Relaxed crystal structures

KIO2F2 (Pca21), relaxed in r2SCAN:
{"group": "Pca2_1", "cell": {"a": 8.474, "b": 5.618, "c": 8.772}, "sites": [["K", "4a", 0.1986, 0.467, 0.275], ["I", "4a", 0.0146, 0.0078, 0.0353], ["O", "4a", 0.2033, 0.1495, 0.0232], ["O", "4a", 0.0211, 0.8839, 0.2227], ["F", "4a", 0.0974, 0.6985, 0.9504], ["F", "4a", 0.9235, 0.3177, 0.1149]]}

KIO3 (P21/m), relaxed in r2SCAN:
{"group": "P2_1/m", "cell": {"a": 4.431, "b": 6.316, "c": 7.326, "beta": 108.63}, "sites": [["K", "2e", 0.3288, 0.25, 0.6646], ["I", "2e", 0.0804, 0.25, 0.1343], ["O", "2e", 0.4496, 0.25, 0.0775], ["O", "4f", 0.144, 0.0275, 0.2973]]}

KIO2F2 (P-421m), relaxed in r2SCAN:
{"group": "P-42_1m", "cell": {"a": 8.31, "c": 6.149}, "sites": [["K", "2b", 0, 0, 0.5], ["K", "2c", 0, 0.5, 0.4446], ["I", "4e", 0.2382, 0.7382, 0.0745], ["O", "8f", 0.0351, 0.7711, 0.1601], ["F", "4e", 0.1617, 0.6617, 0.7845], ["F", "4e", 0.3052, 0.8052, 0.3798]]}

KIO2F2 (P-4), relaxed in r2SCAN:
{"group": "P-4", "cell": {"a": 8.53, "c": 5.903}, "sites": [["K", "1b", 0, 0, 0.5], ["K", "1d", 0.5, 0.5, 0.5], ["K", "2g", 0, 0.5, 0.4527], ["I", "4h", 0.2321, 0.7398, 0.0623], ["O", "4h", 0.0479, 0.7762, 0.1955], ["O", "4h", 0.2539, 0.5343, 0.1114], ["F", "4h", 0.12, 0.7008, 0.7676], ["F", "4h", 0.3441, 0.7719, 0.3629]]}

K2Mg(TeO3)2 (R-3m), relaxed in r2SCAN:
{"group": "R-3m", "cell": {"a": 5.81, "c": 18.826}, "sites": [["Mg", "3a", 0, 0, 0], ["K", "6c", 0, 0, 0.1838], ["Te", "6c", 0, 0, 0.362], ["O", "18h", 0.1663, 0.8337, 0.0716]]}

KIO3 (R-3), relaxed in r2SCAN:
{"group": "R-3", "cell": {"a": 6.092, "c": 17.844}, "sites": [["K", "6c", 0, 0, 0.3486], ["I", "6c", 0, 0, 0.1324], ["O", "18f", 0.3854, 0.0835, 0.2462]]}
